Relaxed structures from a DFT study of acetic acid adsorbed on bare monoclinic ZrO2(-111)

They can include metastable forms and reference structures, such as a clean host or a free molecule. Learned potentials proposed many of the starting structures, and made any amorphous part.

A slab (2 C, 4 H, 74 O and 36 Zr atoms), relaxed in r2SCAN+rVV10 with the first 36 atoms held:
116
Lattice="11.9703 0 0 -4.9808 11.1149 0 0 0 30" pbc="T T F"
O 8.003 3.232 5
O 2.352 6.937 5
O -3.298 10.642 5
O 10.682 0.442 5.446
O 5.032 4.147 5.446
O -0.619 7.852 5.446
O 4.436 0.532 5.537
O -1.214 4.237 5.537
O 5.106 7.942 5.537
O 8.232 0.659 5.926
Zr 9.528 2.347 5.899
O 2.582 4.364 5.926
Zr 3.877 6.052 5.899
O -3.069 8.069 5.926
Zr -1.773 9.757 5.899
O 1.8 2.027 6.142
O 8.12 5.732 6.142
O 2.47 9.437 6.142
Zr 3.832 2.599 6.155
Zr -1.819 6.304 6.155
Zr 4.501 10.009 6.155
Zr 6.307 0.128 6.431
Zr 0.589 0.353 6.428
Zr 0.657 3.833 6.431
Zr 6.909 4.058 6.428
Zr 6.976 7.538 6.431
Zr 1.258 7.763 6.428
O 5.876 2.143 6.948
O 0.226 5.848 6.948
O 6.546 9.553 6.948
O -0.562 2.257 7.149
O 5.758 5.962 7.149
O 0.108 9.667 7.149
O 8.593 3.098 7.498
O 2.943 6.803 7.498
O -2.708 10.508 7.498
O 3.771 2.934 8.14
O -1.88 6.661 8.143
O 4.438 10.366 8.126
O 6.68 0.217 8.511
O 1.049 3.906 8.512
O 7.363 7.61 8.51
O 0.245 0.304 8.735
O 6.57 4.016 8.733
O 0.911 7.714 8.737
Zr 5.539 2.067 9.048
Zr -0.107 5.771 9.037
Zr 6.22 9.476 9.05
O -1.392 4.176 9.197
O 4.926 7.879 9.218
O 4.255 0.467 9.27
Zr -0.274 2.278 9.29
Zr 6.044 5.994 9.289
Zr 0.394 9.701 9.312
Zr 8.625 3.621 9.51
Zr 2.966 7.316 9.507
Zr -2.689 10.978 9.543
O 9.74 1.732 9.598
O 4.079 5.423 9.578
O -1.559 9.12 9.591
Zr 8.447 0.133 9.735
Zr 2.802 3.831 9.749
Zr -2.86 7.551 9.779
O 1.798 1.856 10.099
O 8.107 5.611 10.097
O 2.447 9.306 10.068
O 7.299 1.991 10.286
O 1.646 5.686 10.29
O -4.007 9.385 10.27
O 5.198 10.369 10.624
O 4.588 2.977 10.661
O -1.073 6.635 10.662
O -0.242 2.79 11.308
O 6.038 6.429 11.321
O 0.374 10.113 11.356
O 8.915 3.639 11.642
O 3.255 7.331 11.644
O 8.104 0.061 11.844
O 2.468 3.758 11.839
O -2.386 10.982 11.781
O -3.133 7.499 11.905
Zr 1.448 1.815 12.364
Zr 7.708 2.087 12.359
Zr 7.752 5.562 12.391
Zr 2.055 5.758 12.367
Zr 2.089 9.236 12.379
Zr -3.713 9.479 12.5
O 0.147 0.184 12.556
Zr 4.517 3.348 12.637
Zr -1.08 6.883 12.636
Zr 5.131 10.704 12.606
O 6.574 3.886 12.72
O 0.924 7.529 12.747
O 6.329 8.931 12.671
O 5.772 1.571 12.848
Zr -1.185 3.491 12.913
O 0.129 5.179 12.854
Zr 5.109 7.255 12.897
Zr -0.442 11.065 12.976
O 9.547 1.669 13.274
O 3.906 5.364 13.284
O 3.329 1.835 13.357
O -2.322 5.403 13.373
O -1.547 8.923 13.441
O 3.963 9.15 13.368
O 0.352 2.619 13.809
O 6.672 6.431 13.802
O 1.108 10.14 13.812
O -3.415 9.494 14.568
C -2.102 9.281 14.705
O -1.456 10.603 14.969
H 2.812 0.089 15.227
H -2.133 7.336 15.561
C -1.695 8.313 15.785
H -0.608 8.251 15.833
H -2.082 8.643 16.748

A slab (2 C, 4 H, 74 O and 36 Zr atoms), relaxed in r2SCAN+rVV10 with the first 36 atoms held:
116
Lattice="11.9703 0 0 -4.9808 11.1149 0 0 0 30" pbc="T T F"
O 8.003 3.232 5
O 2.352 6.937 5
O -3.298 10.642 5
O 10.682 0.442 5.446
O 5.032 4.147 5.446
O -0.619 7.852 5.446
O 4.436 0.532 5.537
O -1.214 4.237 5.537
O 5.106 7.942 5.537
O 8.232 0.659 5.926
Zr 9.528 2.347 5.899
O 2.582 4.364 5.926
Zr 3.877 6.052 5.899
O -3.069 8.069 5.926
Zr -1.773 9.757 5.899
O 1.8 2.027 6.142
O 8.12 5.732 6.142
O 2.47 9.437 6.142
Zr 3.832 2.599 6.155
Zr -1.819 6.304 6.155
Zr 4.501 10.009 6.155
Zr 6.307 0.128 6.431
Zr 0.589 0.353 6.428
Zr 0.657 3.833 6.431
Zr 6.909 4.058 6.428
Zr 6.976 7.538 6.431
Zr 1.258 7.763 6.428
O 5.876 2.143 6.948
O 0.226 5.848 6.948
O 6.546 9.553 6.948
O -0.562 2.257 7.149
O 5.758 5.962 7.149
O 0.108 9.667 7.149
O 8.593 3.098 7.498
O 2.943 6.803 7.498
O -2.708 10.508 7.498
O 3.773 2.948 8.139
O -1.891 6.628 8.128
O 4.437 10.349 8.146
O 6.697 0.204 8.519
O 1.036 3.901 8.517
O 7.349 7.628 8.503
O 0.244 0.309 8.734
O 6.564 4.003 8.734
O 0.918 7.715 8.731
Zr 6.199 9.476 9.05
Zr 5.539 2.071 9.051
Zr -0.092 5.769 9.06
O 4.267 0.47 9.232
Zr -0.289 2.285 9.324
O -1.382 4.171 9.296
Zr 6.051 5.996 9.284
O 4.918 7.883 9.251
Zr 0.398 9.691 9.29
Zr 8.613 3.598 9.511
Zr 2.953 7.282 9.549
O -1.577 9.152 9.543
Zr -2.678 11.002 9.48
O 9.715 1.717 9.563
O 4.105 5.426 9.589
Zr -2.858 7.551 9.729
Zr 8.447 0.115 9.771
Zr 2.803 3.864 9.759
O 1.8 1.884 10.07
O 8.103 5.589 10.064
O 2.455 9.278 10.101
O 7.301 1.978 10.312
O 1.658 5.676 10.284
O -4.007 9.401 10.288
O -1.075 6.782 10.586
O 4.579 2.957 10.663
O 5.262 10.395 10.677
O 6.073 6.499 11.303
O 0.393 10.103 11.337
O -0.304 2.543 11.393
O -2.403 11.048 11.628
O 8.925 3.638 11.678
O 3.18 7.296 11.729
O 2.455 3.711 11.842
O -3.193 7.466 11.827
O 8.108 0.022 11.872
Zr 1.533 1.743 12.238
Zr 7.685 2.033 12.393
O -0.074 5.133 12.365
Zr 7.726 5.557 12.378
Zr 2.099 9.176 12.397
Zr -3.627 9.472 12.379
Zr 1.967 5.662 12.547
Zr 4.529 3.295 12.646
Zr -1.16 6.988 12.57
O 6.569 3.848 12.664
Zr 5.192 10.701 12.661
O 0.274 0.171 12.811
O 0.855 7.481 12.825
O 6.419 8.938 12.833
O 5.777 1.502 12.893
Zr -1.284 3.598 12.889
Zr 5.104 7.225 12.891
Zr -0.501 10.917 12.931
O 4.045 5.304 13.173
O 9.559 1.647 13.299
O 3.322 1.71 13.347
O -1.768 9.086 13.266
O -2.367 5.505 13.365
O 3.986 9.149 13.357
O 0.585 2.8 13.818
O 6.66 6.387 13.804
O 1.015 10.042 13.826
O 1.563 4.797 14.433
C 0.838 3.747 14.813
O -0.639 4.144 15.024
H -0.697 5.059 15.322
H 2.317 2.692 15.898
C 1.327 3.108 16.088
H 0.652 2.313 16.398
H 1.405 3.86 16.873

A slab (2 C, 4 H, 74 O and 36 Zr atoms), relaxed in r2SCAN+rVV10 with the first 36 atoms held:
116
Lattice="11.9703 0 0 -4.9808 11.1149 0 0 0 30" pbc="T T F"
O 8.003 3.232 5
O 2.352 6.937 5
O -3.298 10.642 5
O 10.682 0.442 5.446
O 5.032 4.147 5.446
O -0.619 7.852 5.446
O 4.436 0.532 5.537
O -1.214 4.237 5.537
O 5.106 7.942 5.537
O 8.232 0.659 5.926
Zr 9.528 2.347 5.899
O 2.582 4.364 5.926
Zr 3.877 6.052 5.899
O -3.069 8.069 5.926
Zr -1.773 9.757 5.899
O 1.8 2.027 6.142
O 8.12 5.732 6.142
O 2.47 9.437 6.142
Zr 3.832 2.599 6.155
Zr -1.819 6.304 6.155
Zr 4.501 10.009 6.155
Zr 6.307 0.128 6.431
Zr 0.589 0.353 6.428
Zr 0.657 3.833 6.431
Zr 6.909 4.058 6.428
Zr 6.976 7.538 6.431
Zr 1.258 7.763 6.428
O 5.876 2.143 6.948
O 0.226 5.848 6.948
O 6.546 9.553 6.948
O -0.562 2.257 7.149
O 5.758 5.962 7.149
O 0.108 9.667 7.149
O 8.593 3.098 7.498
O 2.943 6.803 7.498
O -2.708 10.508 7.498
O 3.774 2.951 8.137
O -1.862 6.682 8.13
O 4.433 10.381 8.151
O 6.712 0.214 8.522
O 1.041 3.917 8.505
O 7.36 7.625 8.507
O 0.24 0.31 8.733
O 0.933 7.736 8.749
O 6.556 3.995 8.75
Zr -0.109 5.774 9.043
Zr 5.553 2.056 9.054
Zr 6.195 9.489 9.056
O 4.249 0.473 9.172
O -1.405 4.189 9.185
O 4.915 7.872 9.182
Zr -0.285 2.297 9.293
Zr 6.041 5.992 9.279
Zr 0.406 9.722 9.295
Zr 8.613 3.602 9.516
Zr 2.974 7.32 9.52
Zr -2.683 11.031 9.508
O 9.739 1.727 9.598
O 4.084 5.415 9.598
O -1.539 9.14 9.628
Zr 2.794 3.824 9.742
Zr -2.849 7.547 9.728
Zr 8.493 0.126 9.835
O 8.108 5.605 10.044
O 1.751 1.896 10.085
O 2.462 9.329 10.151
O 7.288 1.956 10.334
O 1.631 5.673 10.287
O -3.987 9.399 10.27
O 4.519 2.9 10.671
O -1.083 6.644 10.663
O 5.228 10.306 10.674
O -0.299 2.826 11.319
O 6.07 6.497 11.292
O 0.455 10.316 11.311
O 8.919 3.65 11.629
O 3.26 7.282 11.617
O -2.372 11.055 11.638
O -3.181 7.479 11.827
O 2.428 3.765 11.859
O 8.288 0.168 12.059
Zr 7.764 5.561 12.341
Zr -3.587 9.478 12.336
Zr 1.362 1.849 12.374
Zr 7.587 2.158 12.44
Zr 2.022 5.779 12.354
Zr 2.102 9.277 12.403
O 6.465 3.92 12.515
O 0.235 0.121 12.596
Zr 4.442 3.308 12.642
Zr -1.14 7.068 12.629
O 0.9 7.622 12.604
O 6.47 8.831 12.839
Zr 5.261 10.477 12.792
Zr -1.215 3.694 12.918
Zr 5.105 7.147 12.909
Zr -0.536 10.992 12.903
O 5.715 1.591 12.965
O 0.115 5.307 12.95
O 3.879 5.345 13.287
O -2.341 5.546 13.332
O -1.729 9.093 13.256
O 3.245 1.755 13.359
O 3.964 8.963 13.352
O 9.142 2.477 13.813
O 0.227 2.638 13.8
O 6.663 6.302 13.798
O 0.993 10.096 13.807
O 10.333 -0.001 14.733
H 9.313 2.131 14.758
C 10.603 0.712 15.781
H 0.705 0.663 16.072
O 9.939 1.705 16.085
C 11.789 0.279 16.586
H 6.88 10.308 16.627
H -0.215 0.709 17.583

A slab (2 C, 4 H, 74 O and 36 Zr atoms), relaxed in r2SCAN+rVV10 with the first 36 atoms held:
116
Lattice="11.9703 0 0 -4.9808 11.1149 0 0 0 30" pbc="T T F"
O 8.003 3.232 5
O 2.352 6.937 5
O -3.298 10.642 5
O 10.682 0.442 5.446
O 5.032 4.147 5.446
O -0.619 7.852 5.446
O 4.436 0.532 5.537
O -1.214 4.237 5.537
O 5.106 7.942 5.537
O 8.232 0.659 5.926
Zr 9.528 2.347 5.899
O 2.582 4.364 5.926
Zr 3.877 6.052 5.899
O -3.069 8.069 5.926
Zr -1.773 9.757 5.899
O 1.8 2.027 6.142
O 8.12 5.732 6.142
O 2.47 9.437 6.142
Zr 3.832 2.599 6.155
Zr -1.819 6.304 6.155
Zr 4.501 10.009 6.155
Zr 6.307 0.128 6.431
Zr 0.589 0.353 6.428
Zr 0.657 3.833 6.431
Zr 6.909 4.058 6.428
Zr 6.976 7.538 6.431
Zr 1.258 7.763 6.428
O 5.876 2.143 6.948
O 0.226 5.848 6.948
O 6.546 9.553 6.948
O -0.562 2.257 7.149
O 5.758 5.962 7.149
O 0.108 9.667 7.149
O 8.593 3.098 7.498
O 2.943 6.803 7.498
O -2.708 10.508 7.498
O 3.775 2.946 8.141
O -1.873 6.675 8.139
O 4.44 10.382 8.133
O 6.698 0.217 8.512
O 1.045 3.913 8.512
O 7.361 7.617 8.51
O 0.245 0.314 8.732
O 6.562 4.005 8.737
O 0.917 7.716 8.742
Zr -0.115 5.779 9.047
Zr 5.544 2.056 9.052
Zr 6.209 9.489 9.075
O 4.251 0.469 9.212
O -1.405 4.184 9.184
O 4.922 7.877 9.207
Zr -0.288 2.293 9.288
Zr 6.05 6 9.281
Zr 0.406 9.709 9.291
Zr 8.609 3.618 9.499
Zr 2.97 7.313 9.516
Zr -2.688 10.976 9.507
O 9.744 1.745 9.623
O 4.083 5.421 9.58
O -1.54 9.128 9.606
Zr 2.81 3.846 9.743
Zr 8.473 0.119 9.78
Zr -2.864 7.554 9.772
O 1.792 1.871 10.077
O 8.102 5.61 10.067
O 2.458 9.304 10.084
O 7.3 1.979 10.312
O 1.643 5.676 10.298
O -3.985 9.392 10.271
O 5.197 10.35 10.647
O 4.571 2.945 10.675
O -1.091 6.635 10.678
O -0.207 2.885 11.309
O 6.038 6.44 11.304
O 0.456 10.246 11.309
O 8.909 3.674 11.634
O 3.257 7.324 11.645
O -2.376 11.05 11.676
O 8.15 0.067 11.919
O 2.458 3.734 11.851
O -3.2 7.488 11.878
Zr 1.52 1.772 12.227
O 0.185 0.241 12.364
Zr 7.68 2.082 12.387
Zr 7.73 5.582 12.375
Zr 2.031 5.747 12.378
Zr 2.128 9.238 12.376
Zr -3.621 9.494 12.481
Zr -1.122 7.025 12.649
O 0.909 7.554 12.643
Zr 4.517 3.304 12.656
O 6.551 3.885 12.676
O 6.379 8.925 12.653
Zr 5.195 10.702 12.722
Zr -1.282 3.609 12.817
O 5.77 1.55 12.934
Zr 5.113 7.277 12.879
Zr -0.483 10.937 12.919
O 0.136 5.188 12.961
O -1.608 9.027 13.179
O 3.296 1.745 13.344
O 9.56 1.797 13.287
O 3.895 5.34 13.271
O -2.34 5.456 13.336
O 3.97 9.107 13.368
O 6.657 6.425 13.802
O 1.041 10.059 13.812
O 0.283 2.553 13.901
H -0.093 1.803 14.382
O -3.852 9.974 14.591
O 6.027 10.768 14.788
C 7.126 10.382 15.273
C 7.299 10.403 16.762
H -3.754 10.935 17.015
H 7.422 9.375 17.107
H 6.442 10.857 17.251

A slab (2 C, 4 H, 74 O and 36 Zr atoms), relaxed in r2SCAN+rVV10 with the first 36 atoms held:
116
Lattice="11.9703 0 0 -4.9808 11.1149 0 0 0 30" pbc="T T F"
O 8.003 3.232 5
O 2.352 6.937 5
O -3.298 10.642 5
O 10.682 0.442 5.446
O 5.032 4.147 5.446
O -0.619 7.852 5.446
O 4.436 0.532 5.537
O -1.214 4.237 5.537
O 5.106 7.942 5.537
O 8.232 0.659 5.926
Zr 9.528 2.347 5.899
O 2.582 4.364 5.926
Zr 3.877 6.052 5.899
O -3.069 8.069 5.926
Zr -1.773 9.757 5.899
O 1.8 2.027 6.142
O 8.12 5.732 6.142
O 2.47 9.437 6.142
Zr 3.832 2.599 6.155
Zr -1.819 6.304 6.155
Zr 4.501 10.009 6.155
Zr 6.307 0.128 6.431
Zr 0.589 0.353 6.428
Zr 0.657 3.833 6.431
Zr 6.909 4.058 6.428
Zr 6.976 7.538 6.431
Zr 1.258 7.763 6.428
O 5.876 2.143 6.948
O 0.226 5.848 6.948
O 6.546 9.553 6.948
O -0.562 2.257 7.149
O 5.758 5.962 7.149
O 0.108 9.667 7.149
O 8.593 3.098 7.498
O 2.943 6.803 7.498
O -2.708 10.508 7.498
O 3.784 2.982 8.139
O -1.866 6.67 8.135
O 4.446 10.394 8.138
O 6.696 0.217 8.514
O 1.055 3.923 8.512
O 7.364 7.627 8.503
O 0.243 0.31 8.738
O 6.56 4.011 8.735
O 0.918 7.721 8.739
Zr -0.101 5.766 9.046
Zr 6.2 9.482 9.042
Zr 5.543 2.079 9.08
O 4.907 7.89 9.149
O 4.244 0.467 9.163
O -1.401 4.18 9.177
Zr -0.27 2.304 9.292
Zr 6.041 5.999 9.287
Zr 0.392 9.711 9.278
Zr 8.611 3.605 9.509
Zr 2.97 7.334 9.514
Zr -2.682 11.023 9.501
O 9.76 1.73 9.633
O -1.559 9.132 9.614
O 4.106 5.438 9.656
Zr -2.851 7.538 9.74
Zr 8.442 0.148 9.77
Zr 2.827 3.819 9.774
O 1.789 1.894 10.074
O 8.106 5.599 10.054
O 2.442 9.329 10.088
O 7.319 1.985 10.298
O 1.654 5.693 10.296
O -4.017 9.383 10.284
O 4.518 2.861 10.688
O -1.086 6.629 10.666
O 5.219 10.329 10.675
O -0.188 2.887 11.3
O 6.119 6.665 11.27
O 0.411 10.264 11.297
O 3.265 7.394 11.644
O -2.409 11.028 11.627
O 8.987 3.676 11.661
O -3.175 7.471 11.847
O 8.127 0.113 11.896
O 2.493 3.792 11.899
O 6.483 3.922 12.212
Zr 7.76 5.556 12.319
Zr -3.65 9.471 12.349
Zr 1.483 1.855 12.357
Zr 7.832 2.156 12.431
Zr 2.039 5.82 12.355
Zr 2.11 9.303 12.384
O 0.238 0.188 12.591
Zr -1.137 7.007 12.638
O 0.889 7.627 12.615
Zr 5.202 10.737 12.645
Zr 4.526 3.421 12.725
Zr -1.115 3.58 12.919
O 0.142 5.291 12.941
Zr 5.138 7.29 12.88
Zr -0.622 10.87 12.871
O 5.841 1.495 12.974
O 6.453 8.973 12.985
O 9.729 1.658 13.186
O 3.909 5.455 13.242
O 3.379 1.704 13.297
O -2.327 5.482 13.346
O -1.764 9.093 13.274
O 3.979 9.184 13.357
O 0.415 2.678 13.8
O 6.633 6.295 13.768
O 0.968 10.101 13.806
H 5.914 1.46 13.94
O 7.617 2.983 14.469
O 5.444 3.457 14.75
C 6.651 3.524 15.112
H 7.151 5.32 16.024
C 6.987 4.287 16.349
H 7.899 3.911 16.807
H 6.152 4.276 17.045

A slab (2 C, 4 H, 74 O and 36 Zr atoms), relaxed in r2SCAN+rVV10 with the first 36 atoms held:
116
Lattice="11.9703 0 0 -4.9808 11.1149 0 0 0 30" pbc="T T F"
O 8.003 3.232 5
O 2.352 6.937 5
O -3.298 10.642 5
O 10.682 0.442 5.446
O 5.032 4.147 5.446
O -0.619 7.852 5.446
O 4.436 0.532 5.537
O -1.214 4.237 5.537
O 5.106 7.942 5.537
O 8.232 0.659 5.926
Zr 9.528 2.347 5.899
O 2.582 4.364 5.926
Zr 3.877 6.052 5.899
O -3.069 8.069 5.926
Zr -1.773 9.757 5.899
O 1.8 2.027 6.142
O 8.12 5.732 6.142
O 2.47 9.437 6.142
Zr 3.832 2.599 6.155
Zr -1.819 6.304 6.155
Zr 4.501 10.009 6.155
Zr 6.307 0.128 6.431
Zr 0.589 0.353 6.428
Zr 0.657 3.833 6.431
Zr 6.909 4.058 6.428
Zr 6.976 7.538 6.431
Zr 1.258 7.763 6.428
O 5.876 2.143 6.948
O 0.226 5.848 6.948
O 6.546 9.553 6.948
O -0.562 2.257 7.149
O 5.758 5.962 7.149
O 0.108 9.667 7.149
O 8.593 3.098 7.498
O 2.943 6.803 7.498
O -2.708 10.508 7.498
O 3.774 2.944 8.138
O -1.879 6.672 8.14
O 4.448 10.376 8.128
O 6.687 0.214 8.515
O 1.045 3.923 8.508
O 7.369 7.621 8.514
O 0.237 0.302 8.739
O 6.567 4.013 8.733
O 0.914 7.723 8.739
Zr 5.541 2.068 9.047
Zr -0.116 5.783 9.042
Zr 6.228 9.475 9.056
O -1.404 4.181 9.177
O 4.927 7.874 9.181
O 4.255 0.471 9.254
Zr -0.271 2.294 9.289
Zr 6.048 5.997 9.288
Zr 0.381 9.715 9.332
Zr 8.622 3.62 9.515
Zr 2.976 7.301 9.485
Zr -2.7 10.998 9.529
O 9.754 1.724 9.631
O 4.088 5.427 9.59
O -1.561 9.136 9.6
Zr 8.457 0.138 9.733
Zr 2.795 3.835 9.749
Zr -2.862 7.556 9.784
O 1.785 1.884 10.067
O 8.104 5.6 10.083
O 2.461 9.295 10.063
O 7.301 1.987 10.29
O 1.649 5.697 10.291
O -3.994 9.395 10.305
O 5.172 10.29 10.637
O 4.581 2.971 10.656
O -1.079 6.656 10.663
O -0.221 2.902 11.284
O 6.065 6.499 11.313
O 0.45 10.15 11.384
O 3.268 7.364 11.627
O 8.906 3.643 11.656
O -2.349 11.052 11.699
O 8.114 0.046 11.842
O 2.469 3.772 11.837
O -3.211 7.471 11.883
Zr 2.193 9.179 12.249
O 0.149 0.215 12.313
Zr 1.415 1.846 12.348
Zr 7.684 2.059 12.367
Zr 7.772 5.55 12.38
Zr 2.049 5.769 12.372
Zr -3.585 9.499 12.494
Zr 4.521 3.326 12.629
Zr -1.109 7.002 12.637
Zr 5.189 10.73 12.603
O 6.558 3.864 12.691
O 0.963 7.582 12.743
O 5.753 1.504 12.869
Zr -1.184 3.564 12.893
O 0.149 5.231 12.917
Zr 5.163 7.276 12.911
O 6.43 8.984 12.896
Zr -0.608 11.026 12.96
O -1.568 8.966 13.116
O 9.552 1.659 13.253
O 3.306 1.82 13.302
O 3.915 5.384 13.262
O 3.976 9.145 13.345
O -2.326 5.449 13.358
O 0.306 2.608 13.796
O 6.675 6.389 13.813
O 1.161 10.117 13.889
O -3.388 10.447 14.462
H 1.034 9.653 14.72
O -1.278 10.854 15.065
C -2.489 10.656 15.339
C -2.933 10.702 16.768
H 1.414 0.468 16.892
H -3.546 9.829 16.991
H -2.084 10.765 17.442

A slab (2 C, 4 H, 74 O and 36 Zr atoms), relaxed in r2SCAN+rVV10 with the first 36 atoms held:
116
Lattice="11.9703 0 0 -4.9808 11.1149 0 0 0 30" pbc="T T F"
O 8.003 3.232 5
O 2.352 6.937 5
O -3.298 10.642 5
O 10.682 0.442 5.446
O 5.032 4.147 5.446
O -0.619 7.852 5.446
O 4.436 0.532 5.537
O -1.214 4.237 5.537
O 5.106 7.942 5.537
O 8.232 0.659 5.926
Zr 9.528 2.347 5.899
O 2.582 4.364 5.926
Zr 3.877 6.052 5.899
O -3.069 8.069 5.926
Zr -1.773 9.757 5.899
O 1.8 2.027 6.142
O 8.12 5.732 6.142
O 2.47 9.437 6.142
Zr 3.832 2.599 6.155
Zr -1.819 6.304 6.155
Zr 4.501 10.009 6.155
Zr 6.307 0.128 6.431
Zr 0.589 0.353 6.428
Zr 0.657 3.833 6.431
Zr 6.909 4.058 6.428
Zr 6.976 7.538 6.431
Zr 1.258 7.763 6.428
O 5.876 2.143 6.948
O 0.226 5.848 6.948
O 6.546 9.553 6.948
O -0.562 2.257 7.149
O 5.758 5.962 7.149
O 0.108 9.667 7.149
O 8.593 3.098 7.498
O 2.943 6.803 7.498
O -2.708 10.508 7.498
O 3.776 2.977 8.138
O -1.88 6.671 8.132
O 4.452 10.37 8.14
O 6.699 0.219 8.509
O 1.04 3.905 8.516
O 7.368 7.63 8.511
O 0.252 0.309 8.737
O 6.561 4.011 8.736
O 0.911 7.722 8.737
Zr 5.534 2.074 9.047
Zr -0.109 5.784 9.076
Zr 6.214 9.47 9.05
O 4.244 0.477 9.155
O -1.396 4.163 9.216
O 4.916 7.889 9.197
Zr -0.285 2.295 9.287
Zr 6.051 6.012 9.289
Zr 0.398 9.704 9.292
Zr 8.61 3.61 9.502
Zr 2.957 7.302 9.526
Zr -2.672 11.009 9.486
O 9.732 1.723 9.586
O 4.111 5.432 9.618
O -1.546 9.145 9.633
Zr 8.453 0.133 9.75
Zr 2.798 3.869 9.763
Zr -2.828 7.521 9.778
O 1.79 1.897 10.078
O 8.092 5.598 10.076
O 2.462 9.304 10.066
O 7.292 1.982 10.3
O 1.667 5.685 10.268
O -3.993 9.395 10.302
O 4.545 2.922 10.673
O -1.15 6.594 10.65
O 5.256 10.368 10.674
O -0.26 2.708 11.35
O 6.101 6.587 11.3
O 0.468 10.351 11.282
O 8.935 3.629 11.628
O -2.388 11.104 11.628
O 3.283 7.349 11.682
O 8.135 0.064 11.859
O 2.439 3.769 11.879
O -3.16 7.483 11.906
Zr 1.535 1.786 12.248
O 0.817 7.628 12.236
Zr 2.12 9.238 12.317
Zr 7.68 2.059 12.378
Zr 7.754 5.576 12.369
Zr -3.61 9.502 12.374
Zr 2.03 5.809 12.458
Zr 4.532 3.332 12.644
O 6.562 3.885 12.565
O 0.256 0.222 12.705
O 0.084 5.178 12.734
Zr -1.115 7.032 12.724
Zr 5.197 10.726 12.651
Zr -1.274 3.606 12.823
Zr 5.139 7.271 12.907
O 6.449 8.983 12.915
Zr -0.486 10.963 12.91
O 5.798 1.562 13.009
O 4.032 5.318 13.178
O -1.751 9.176 13.247
O 9.567 1.704 13.284
O -2.353 5.399 13.341
O 3.995 9.185 13.34
O 3.3 1.761 13.36
O 6.672 6.375 13.804
O 1.002 9.986 13.785
O 0.376 2.687 13.919
H 0.875 3.218 14.547
O 1.887 6.57 14.501
O -0.274 7.117 14.742
C 0.918 7.103 15.142
H 1.479 8.824 16.166
C 1.244 7.788 16.43
H 2.115 7.342 16.904
H 0.383 7.793 17.093

A slab (72 O and 36 Zr atoms), relaxed in r2SCAN+rVV10 with the first 36 atoms held:
108
Lattice="11.9703 0 0 -4.9808 11.1149 0 0 0 26" pbc="T T F"
O 8.003 3.232 5
O 2.352 6.937 5
O -3.298 10.642 5
O 10.682 0.442 5.446
O 5.032 4.147 5.446
O -0.619 7.852 5.446
O 4.436 0.532 5.537
O -1.214 4.237 5.537
O 5.106 7.942 5.537
O 8.232 0.659 5.926
Zr 9.528 2.347 5.899
O 2.582 4.364 5.926
Zr 3.877 6.052 5.899
O -3.069 8.069 5.926
Zr -1.773 9.757 5.899
O 1.8 2.027 6.142
O 8.12 5.732 6.142
O 2.47 9.437 6.142
Zr 3.832 2.599 6.155
Zr -1.819 6.304 6.155
Zr 4.501 10.009 6.155
Zr 6.307 0.128 6.431
Zr 0.589 0.353 6.428
Zr 0.657 3.833 6.431
Zr 6.909 4.058 6.428
Zr 6.976 7.538 6.431
Zr 1.258 7.763 6.428
O 5.876 2.143 6.948
O 0.226 5.848 6.948
O 6.546 9.553 6.948
O -0.562 2.257 7.149
O 5.758 5.962 7.149
O 0.108 9.667 7.149
O 8.593 3.098 7.498
O 2.943 6.803 7.498
O -2.708 10.508 7.498
O 3.774 2.951 8.139
O -1.876 6.657 8.138
O 4.444 10.362 8.139
O 6.693 0.214 8.511
O 1.044 3.919 8.511
O 7.363 7.624 8.511
O 0.241 0.301 8.738
O 6.561 4.006 8.737
O 0.911 7.711 8.737
Zr 5.542 2.067 9.05
Zr -0.109 5.772 9.05
Zr 6.211 9.476 9.05
O 4.253 0.471 9.21
O -1.398 4.176 9.208
O 4.922 7.881 9.21
Zr -0.277 2.288 9.29
Zr 6.043 5.993 9.29
Zr 0.392 9.698 9.29
Zr 8.618 3.606 9.518
Zr 2.967 7.311 9.519
Zr -2.683 11.016 9.519
O 9.739 1.719 9.601
O 4.088 5.424 9.599
O -1.562 9.129 9.601
Zr 8.449 0.124 9.758
Zr 2.8 3.829 9.758
Zr -2.851 7.533 9.758
O 1.78 1.889 10.071
O 8.1 5.595 10.07
O 2.449 9.3 10.07
O 7.298 1.976 10.297
O 1.647 5.681 10.297
O -4.003 9.387 10.298
O 4.568 2.945 10.669
O -1.083 6.65 10.669
O 5.237 10.354 10.668
O -0.257 2.788 11.313
O 6.062 6.489 11.313
O 0.412 10.196 11.314
O 8.901 3.639 11.659
O 3.25 7.343 11.658
O -2.399 11.048 11.66
O 8.114 0.046 11.859
O 2.464 3.752 11.859
O -3.188 7.456 11.858
Zr 1.432 1.836 12.381
Zr 7.686 2.062 12.378
Zr 7.752 5.541 12.382
Zr 2.035 5.766 12.378
Zr 2.102 9.246 12.382
Zr -3.615 9.47 12.378
O 0.223 0.16 12.675
Zr 4.51 3.295 12.653
O 6.544 3.865 12.678
Zr -1.141 7 12.654
O 0.892 7.571 12.675
Zr 5.18 10.704 12.652
O 5.758 1.529 12.876
Zr -1.187 3.547 12.91
O 0.109 5.233 12.879
Zr 5.132 7.252 12.909
O 6.427 8.938 12.872
Zr -0.517 10.957 12.91
O 9.554 1.657 13.273
O 3.903 5.362 13.274
O -1.747 9.064 13.275
O 3.31 1.748 13.362
O -2.34 5.453 13.362
O 3.98 9.157 13.362
O 0.338 2.662 13.808
O 6.658 6.369 13.808
O 1.008 10.072 13.809
